Relaxed structures from a DFT study of B on C's site at the Frank partial of interstitial type in C (Fd-3m)

They can include metastable forms and reference structures, such as a clean host or a free molecule. Learned potentials proposed many of the starting structures, and made any amorphous part.

The defect in the dipole's cell (BC623, charge +1, net moment 0.1 μB), relaxed in r2SCAN:
624
Lattice="13.1884 -13.3421 0.0001 13.2961 13.3421 0.0001 0 0 10.0687" pbc="T T T"
C 16.675 -8.153 0.005
C 16.701 -6.623 0.029
C 12.282 -6.461 0.007
C 9.328 -6.071 0.002
C 13.76 -5.96 0.021
C 9.311 -4.505 0.026
C 13.769 -4.42 0.047
C 10.79 -3.916 0.045
C 15.32 3.926 0.044
C 12.338 4.424 0.049
C 16.797 4.519 0.026
C 12.347 5.965 0.022
C 16.779 6.085 0.001
C 13.824 6.468 0.007
C 9.406 6.627 0.03
C 9.431 8.156 0.006
C 18.186 -6.253 0.051
C 18.208 -4.686 0.067
C 19.685 -4.322 0.069
C 15.266 -3.953 0.063
C 19.737 -2.739 0.09
C 15.284 -2.39 0.091
C 10.781 -2.346 0.077
C 7.78 -1.945 0.082
C 16.791 -1.918 0.115
C 12.291 -1.817 0.084
C 12.302 -0.25 0.111
C 16.76 -0.327 0.149
C 13.811 0.256 0.108
C 13.823 1.824 0.084
C 9.319 1.923 0.126
C 18.356 1.989 0.075
C 10.822 2.389 0.096
C 15.333 2.353 0.075
C 6.37 2.741 0.092
C 10.842 3.955 0.066
C 6.422 4.324 0.072
C 7.899 4.689 0.069
C 7.922 6.255 0.052
C 9.328 0.306 0.19
C 7.851 -0.163 0.294
B 18.368 0.239 0.321
C 5.33 -0.902 1.007
C 20.781 0.921 1.032
C 23.569 -1.254 1.148
C 3.876 -0.723 1.073
C 22.234 -0.706 1.106
C 3.866 0.714 1.095
C 22.229 0.732 1.082
C 2.531 1.259 1.144
C 12.993 -12.576 1.159
C 15.847 -10.583 1.206
C 11.583 -10.528 1.192
C 13.007 -10.007 1.205
C 8.634 -8.695 1.22
C 13.012 -8.492 1.233
C 10.09 -8.067 1.232
C 14.475 -8.011 1.248
C 7.134 -6.303 1.242
C 7.115 -4.747 1.244
C 4.12 -3.136 1.19
C 21.95 -3.112 1.229
C 23.446 -2.754 1.208
C 5.549 -2.39 1.182
C 24.908 1.277 1.154
C 20.557 2.408 1.187
C 4.156 3.115 1.225
C 21.984 3.148 1.194
C 18.993 4.766 1.246
C 18.973 6.32 1.242
C 11.631 8.017 1.249
C 16.016 8.078 1.231
C 13.093 8.499 1.233
C 17.472 8.708 1.218
C 13.097 10.014 1.205
C 14.52 10.536 1.19
C 14.488 12.073 1.152
C 13.106 12.584 1.159
C 17.393 -8.725 1.261
C 18.91 -6.85 1.311
C 10.071 -6.535 1.256
C 14.491 -6.489 1.275
C 15.977 -6.056 1.292
C 11.542 -5.963 1.271
C 20.409 -4.933 1.309
C 15.999 -4.505 1.317
C 11.536 -4.416 1.297
C 17.49 -4.087 1.334
C 8.565 -4.036 1.289
C 13.03 -3.895 1.311
C 8.534 -2.418 1.331
C 13.036 -2.339 1.338
C 10.035 -1.832 1.347
C 16.088 1.844 1.341
C 13.075 2.345 1.338
C 17.585 2.446 1.327
C 13.08 3.901 1.312
C 8.619 4.094 1.337
C 17.542 4.055 1.292
C 14.573 4.424 1.297
C 10.109 4.51 1.319
C 5.698 4.936 1.309
C 14.566 5.972 1.27
C 10.13 6.061 1.293
C 11.616 6.494 1.276
C 16.035 6.547 1.255
C 7.197 6.852 1.311
C 8.714 8.728 1.262
C 17.528 -2.491 1.37
C 19.031 -2.088 1.429
C 14.549 -1.842 1.352
C 14.554 -0.271 1.372
C 10.061 -0.234 1.411
C 16.077 0.242 1.397
C 11.56 0.275 1.379
C 11.565 1.848 1.356
C 7.086 2.096 1.421
C 8.584 2.5 1.375
C 19.023 -0.437 1.692
C 7.121 0.435 1.665
C 5.731 -0.068 2.157
C 20.389 0.071 2.183
C 4.635 1.047 2.343
C 13.669 -12.064 2.421
C 3.356 -2.73 2.435
C 3.248 -1.242 2.363
C 21.477 -1.04 2.36
C 1.858 -0.754 2.397
C 24.249 -0.749 2.409
C 1.852 0.756 2.406
C 24.244 0.761 2.402
C 22.857 1.252 2.371
C 22.749 2.74 2.439
C 12.432 12.071 2.422
C 13.71 -10.526 2.458
C 10.864 -10.033 2.457
C 15.154 -10.046 2.47
C 10.835 -8.528 2.485
C 15.191 -8.545 2.501
C 16.675 -8.152 2.522
C 12.285 -7.986 2.498
C 7.867 -6.739 2.5
C 16.701 -6.624 2.546
C 12.283 -6.46 2.524
C 9.328 -6.071 2.519
C 13.76 -5.959 2.538
C 9.311 -4.505 2.544
C 6.379 -4.319 2.491
C 6.322 -2.76 2.478
C 21.246 -2.515 2.483
C 4.862 2.52 2.478
C 19.785 2.776 2.482
C 19.728 4.335 2.493
C 16.796 4.521 2.544
C 21.186 5.066 2.487
C 12.347 5.965 2.539
C 16.778 6.085 2.519
C 13.824 6.468 2.524
C 9.406 6.627 2.548
C 18.239 6.754 2.5
C 13.821 7.994 2.498
C 9.431 8.156 2.523
C 18.216 8.291 2.485
C 15.27 8.538 2.483
C 10.915 8.551 2.502
C 15.24 10.042 2.454
C 10.95 10.051 2.472
C 12.394 10.532 2.458
C 18.185 -6.252 2.568
C 18.209 -4.686 2.584
C 13.771 -4.418 2.565
C 19.687 -4.324 2.589
C 10.791 -3.916 2.562
C 15.267 -3.95 2.58
C 19.739 -2.745 2.61
C 15.29 -2.384 2.61
C 10.782 -2.346 2.595
C 7.78 -1.945 2.599
C 16.793 -1.918 2.637
C 12.291 -1.817 2.601
C 12.304 -0.25 2.627
C 13.813 0.257 2.625
C 13.824 1.824 2.6
C 9.319 1.923 2.643
C 18.333 1.968 2.601
C 10.822 2.389 2.613
C 15.333 2.353 2.591
C 6.37 2.741 2.609
C 15.32 3.925 2.561
C 10.842 3.955 2.583
C 6.422 4.324 2.589
C 12.338 4.424 2.566
C 7.899 4.689 2.586
C 7.922 6.255 2.569
C 16.793 -0.302 2.7
C 9.328 0.306 2.707
C 7.851 -0.163 2.812
C 18.272 0.158 2.823
C 5.33 -0.902 3.524
C 20.781 0.91 3.532
C 3.875 -0.723 3.59
C 22.244 -0.706 3.623
C 3.865 0.714 3.613
C 22.232 0.731 3.601
C 12.995 -12.576 3.678
C 15.847 -10.583 3.723
C 11.584 -10.528 3.709
C 13.007 -10.007 3.723
C 8.634 -8.696 3.737
C 10.09 -8.067 3.749
C 4.12 -3.135 3.707
C 21.95 -3.111 3.745
C 23.447 -2.754 3.726
C 5.549 -2.39 3.699
C 23.575 -1.254 3.668
C 2.531 1.259 3.661
C 24.91 1.277 3.673
C 20.559 2.401 3.702
C 4.156 3.115 3.742
C 21.985 3.146 3.71
C 16.015 8.078 3.748
C 17.472 8.709 3.735
C 13.097 10.014 3.723
C 14.52 10.537 3.707
C 14.488 12.073 3.67
C 13.106 12.584 3.677
C 17.393 -8.725 3.778
C 13.012 -8.492 3.751
C 14.474 -8.012 3.765
C 18.911 -6.85 3.828
C 10.071 -6.536 3.773
C 14.491 -6.489 3.792
C 7.134 -6.304 3.758
C 15.977 -6.057 3.809
C 11.542 -5.963 3.788
C 20.41 -4.936 3.826
C 7.115 -4.748 3.761
C 15.999 -4.506 3.834
C 11.536 -4.416 3.814
C 8.565 -4.036 3.806
C 13.029 -3.895 3.828
C 8.534 -2.418 3.848
C 17.576 2.431 3.847
C 13.08 3.901 3.829
C 17.542 4.051 3.807
C 14.572 4.424 3.814
C 10.109 4.51 3.836
C 18.992 4.763 3.762
C 5.698 4.935 3.826
C 14.565 5.972 3.788
C 10.13 6.06 3.81
C 18.973 6.319 3.759
C 11.616 6.494 3.793
C 16.035 6.548 3.773
C 7.197 6.851 3.828
C 11.632 8.017 3.766
C 13.093 8.499 3.751
C 8.714 8.728 3.779
C 17.489 -4.091 3.851
C 17.525 -2.497 3.888
C 13.037 -2.339 3.855
C 19.023 -2.095 3.937
C 10.034 -1.832 3.863
C 14.546 -1.842 3.869
C 14.554 -0.269 3.892
C 10.061 -0.234 3.927
C 16.052 0.24 3.921
C 11.56 0.275 3.896
C 11.565 1.848 3.872
C 16.078 1.841 3.861
C 7.086 2.096 3.939
C 13.075 2.346 3.855
C 8.584 2.5 3.892
C 8.62 4.093 3.854
C 18.984 -0.426 4.187
C 7.121 0.435 4.182
C 5.731 -0.068 4.674
C 20.373 0.075 4.679
C 13.669 -12.065 4.939
C 3.248 -1.242 4.88
C 21.468 -1.041 4.868
C 1.858 -0.754 4.916
C 24.25 -0.749 4.928
C 1.852 0.756 4.924
C 24.244 0.762 4.921
C 4.635 1.047 4.86
C 22.856 1.252 4.888
C 12.432 12.071 4.941
C 13.709 -10.526 4.976
C 10.864 -10.033 4.974
C 15.154 -10.046 4.988
C 10.835 -8.528 5.002
C 15.191 -8.546 5.019
C 16.675 -8.153 5.039
C 12.285 -7.987 5.015
C 7.867 -6.739 5.017
C 12.282 -6.461 5.041
C 9.328 -6.071 5.036
C 6.379 -4.319 5.008
C 6.321 -2.761 4.995
C 3.356 -2.73 4.952
C 21.243 -2.515 4.997
C 4.862 2.519 4.995
C 22.749 2.74 4.956
C 19.784 2.773 4.996
C 19.727 4.333 5.008
C 21.186 5.065 5.003
C 16.778 6.084 5.035
C 13.824 6.468 5.041
C 18.239 6.753 5.017
C 13.82 7.994 5.015
C 9.432 8.156 5.04
C 18.216 8.29 5.002
C 15.27 8.538 5.001
C 10.915 8.551 5.02
C 15.24 10.042 4.972
C 10.95 10.051 4.99
C 12.394 10.533 4.976
C 16.701 -6.624 5.063
C 18.185 -6.254 5.085
C 13.76 -5.959 5.056
C 18.208 -4.689 5.1
C 9.311 -4.505 5.061
C 13.77 -4.419 5.082
C 19.685 -4.324 5.104
C 15.266 -3.951 5.097
C 10.79 -3.916 5.079
C 19.736 -2.743 5.123
C 15.286 -2.385 5.126
C 10.781 -2.346 5.111
C 7.78 -1.945 5.117
C 12.289 -1.817 5.118
C 12.303 -0.25 5.144
C 13.808 0.256 5.143
C 13.821 1.824 5.118
C 18.328 1.96 5.117
C 10.822 2.389 5.13
C 15.329 2.353 5.11
C 6.37 2.741 5.126
C 15.318 3.925 5.079
C 10.842 3.955 5.1
C 6.422 4.324 5.106
C 12.338 4.424 5.083
C 16.796 4.518 5.061
C 7.899 4.689 5.103
C 12.347 5.965 5.057
C 7.922 6.253 5.086
C 9.406 6.627 5.065
C 16.788 -1.921 5.155
C 16.779 -0.302 5.219
C 9.328 0.306 5.224
C 9.319 1.923 5.16
C 7.851 -0.163 5.328
C 18.253 0.164 5.329
C 5.33 -0.902 6.042
C 20.771 0.913 6.044
C 3.875 -0.723 6.107
C 22.233 -0.706 6.137
C 3.866 0.714 6.13
C 22.224 0.731 6.114
C 12.992 -12.577 6.196
C 15.847 -10.583 6.24
C 11.583 -10.528 6.227
C 13.006 -10.008 6.24
C 4.12 -3.135 6.224
C 23.445 -2.753 6.242
C 5.549 -2.39 6.216
C 23.568 -1.253 6.184
C 2.531 1.259 6.179
C 24.906 1.277 6.192
C 20.556 2.403 6.218
C 21.984 3.147 6.227
C 13.097 10.014 6.24
C 14.519 10.537 6.225
C 14.487 12.073 6.188
C 13.105 12.584 6.196
C 8.633 -8.696 6.254
C 17.393 -8.725 6.295
C 13.012 -8.493 6.268
C 10.09 -8.067 6.266
C 14.474 -8.012 6.282
C 18.91 -6.851 6.345
C 10.071 -6.536 6.29
C 14.49 -6.49 6.309
C 7.134 -6.304 6.275
C 15.976 -6.058 6.326
C 11.541 -5.964 6.305
C 20.409 -4.937 6.341
C 7.115 -4.748 6.278
C 11.536 -4.417 6.331
C 8.565 -4.036 6.323
C 13.028 -3.896 6.345
C 21.949 -3.111 6.261
C 4.156 3.115 6.259
C 13.08 3.901 6.346
C 17.542 4.051 6.323
C 14.572 4.424 6.332
C 18.991 4.763 6.279
C 5.697 4.935 6.343
C 14.565 5.972 6.305
C 10.13 6.06 6.328
C 18.973 6.319 6.275
C 11.616 6.494 6.31
C 16.035 6.548 6.289
C 7.197 6.85 6.344
C 11.631 8.017 6.283
C 16.015 8.078 6.265
C 13.093 8.499 6.268
C 8.713 8.728 6.296
C 17.472 8.709 6.252
C 15.997 -4.508 6.35
C 17.487 -4.094 6.367
C 17.521 -2.501 6.402
C 8.534 -2.418 6.365
C 13.035 -2.34 6.372
C 19.021 -2.1 6.447
C 10.034 -1.832 6.38
C 14.543 -1.844 6.386
C 14.548 -0.27 6.41
C 10.061 -0.234 6.445
C 16.045 0.237 6.439
C 11.558 0.275 6.413
C 11.564 1.848 6.39
C 16.075 1.839 6.38
C 13.074 2.346 6.373
C 17.574 2.429 6.365
C 8.584 2.5 6.409
C 8.62 4.093 6.372
C 10.109 4.51 6.354
C 7.086 2.095 6.456
C 18.978 -0.435 6.681
C 7.121 0.435 6.699
C 5.731 -0.068 7.191
C 20.361 0.079 7.188
C 3.248 -1.242 7.397
C 21.458 -1.041 7.384
C 1.858 -0.754 7.433
C 24.241 -0.749 7.446
C 1.852 0.756 7.441
C 24.235 0.761 7.44
C 4.636 1.047 7.377
C 22.841 1.251 7.407
C 13.669 -12.065 7.456
C 13.709 -10.526 7.493
C 10.862 -10.034 7.491
C 15.154 -10.046 7.505
C 10.834 -8.529 7.519
C 15.19 -8.546 7.536
C 12.284 -7.987 7.532
C 7.867 -6.739 7.534
C 6.379 -4.319 7.525
C 6.322 -2.761 7.512
C 3.356 -2.73 7.469
C 21.241 -2.517 7.513
C 4.862 2.519 7.512
C 22.745 2.74 7.474
C 19.783 2.777 7.512
C 19.727 4.336 7.525
C 21.186 5.066 7.52
C 18.239 6.754 7.533
C 13.821 7.994 7.532
C 18.216 8.291 7.519
C 15.27 8.538 7.518
C 10.914 8.551 7.537
C 15.24 10.042 7.489
C 10.949 10.052 7.506
C 12.393 10.533 7.493
C 12.427 12.072 7.459
C 16.675 -8.153 7.556
C 16.701 -6.625 7.58
C 12.282 -6.461 7.558
C 18.185 -6.255 7.602
C 9.328 -6.071 7.553
C 13.759 -5.96 7.573
C 18.207 -4.691 7.617
C 9.311 -4.505 7.578
C 13.768 -4.42 7.599
C 19.685 -4.327 7.617
C 15.264 -3.953 7.614
C 10.79 -3.916 7.596
C 19.736 -2.754 7.633
C 15.283 -2.389 7.643
C 10.781 -2.346 7.629
C 7.78 -1.945 7.634
C 12.289 -1.817 7.636
C 13.82 1.824 7.636
C 18.327 1.968 7.634
C 10.822 2.389 7.648
C 15.33 2.352 7.629
C 6.37 2.741 7.644
C 15.319 3.925 7.596
C 10.842 3.955 7.618
C 6.422 4.324 7.623
C 12.338 4.424 7.6
C 16.796 4.52 7.577
C 7.899 4.689 7.621
C 12.347 5.965 7.574
C 16.778 6.085 7.551
C 7.922 6.254 7.603
C 13.824 6.468 7.558
C 9.405 6.627 7.582
C 9.431 8.156 7.557
C 16.784 -1.927 7.669
C 12.3 -0.25 7.661
C 16.771 -0.311 7.728
C 9.328 0.306 7.742
C 13.805 0.255 7.659
C 9.319 1.923 7.678
C 7.851 -0.163 7.846
C 18.247 0.137 7.835
C 5.33 -0.902 8.559
C 3.876 -0.723 8.624
C 3.866 0.714 8.647
C 22.206 0.731 8.639
C 20.74 0.915 8.567
C 12.992 -12.577 8.712
C 11.582 -10.528 8.744
C 4.12 -3.136 8.741
C 5.549 -2.39 8.734
C 23.559 -1.252 8.704
C 22.217 -0.705 8.657
C 2.531 1.259 8.695
C 24.906 1.277 8.706
C 20.551 2.409 8.738
C 21.982 3.148 8.744
C 14.519 10.536 8.742
C 14.487 12.073 8.704
C 13.105 12.584 8.711
C 15.847 -10.583 8.757
C 13.006 -10.008 8.757
C 8.633 -8.695 8.771
C 17.393 -8.725 8.812
C 13.012 -8.492 8.785
C 10.089 -8.067 8.783
C 14.474 -8.012 8.8
C 10.071 -6.536 8.807
C 14.49 -6.489 8.826
C 7.134 -6.303 8.793
C 15.977 -6.058 8.843
C 11.541 -5.964 8.822
C 7.115 -4.748 8.796
C 11.535 -4.417 8.849
C 8.565 -4.036 8.84
C 21.948 -3.112 8.778
C 23.443 -2.753 8.759
C 4.156 3.115 8.777
C 17.541 4.054 8.836
C 14.572 4.424 8.849
C 18.992 4.766 8.796
C 14.566 5.972 8.822
C 10.13 6.061 8.845
C 18.973 6.32 8.792
C 11.616 6.494 8.827
C 16.035 6.547 8.806
C 11.631 8.017 8.8
C 16.016 8.078 8.782
C 13.093 8.499 8.785
C 8.713 8.728 8.813
C 17.472 8.708 8.77
C 13.096 10.014 8.757
C 18.91 -6.85 8.862
C 20.409 -4.935 8.859
C 15.996 -4.508 8.868
C 17.488 -4.095 8.884
C 13.028 -3.896 8.863
C 17.515 -2.506 8.917
C 8.534 -2.418 8.882
C 13.034 -2.341 8.889
C 10.034 -1.832 8.898
C 14.544 -1.845 8.903
C 14.544 -0.271 8.923
C 11.559 0.275 8.931
C 11.565 1.848 8.907
C 16.081 1.841 8.897
C 13.074 2.345 8.891
C 17.583 2.443 8.882
C 8.584 2.5 8.927
C 13.08 3.901 8.864
C 8.619 4.094 8.889
C 10.109 4.51 8.871
C 5.698 4.935 8.861
C 7.197 6.851 8.862
C 19.031 -2.104 8.951
C 10.061 -0.234 8.962
C 16.049 0.231 8.956
C 7.086 2.096 8.973
C 18.97 -0.523 9.118
C 7.121 0.435 9.216
C 5.731 -0.068 9.708
C 20.343 0.076 9.732
C 3.248 -1.242 9.914
C 21.455 -1.047 9.915
C 1.858 -0.754 9.949
C 4.636 1.047 9.894
C 22.848 1.253 9.92
C 13.669 -12.064 9.972
C 13.709 -10.526 10.01
C 10.863 -10.033 10.008
C 15.154 -10.046 10.022
C 10.834 -8.528 10.036
C 12.285 -7.987 10.049
C 6.379 -4.319 10.042
C 6.322 -2.761 10.029
C 3.356 -2.73 9.986
C 21.245 -2.52 10.034
C 24.245 -0.749 9.96
C 1.852 0.756 9.957
C 24.239 0.761 9.952
C 4.862 2.52 10.029
C 22.746 2.741 9.99
C 19.781 2.792 10.033
C 19.732 4.341 10.044
C 21.186 5.069 10.038
C 13.821 7.994 10.049
C 18.216 8.29 10.036
C 15.27 8.538 10.035
C 15.24 10.042 10.006
C 10.949 10.051 10.023
C 12.393 10.533 10.01
C 12.429 12.071 9.973
C 15.191 -8.545 10.053
C 7.868 -6.737 10.052
C 18.24 6.754 10.051
C 10.914 8.551 10.054
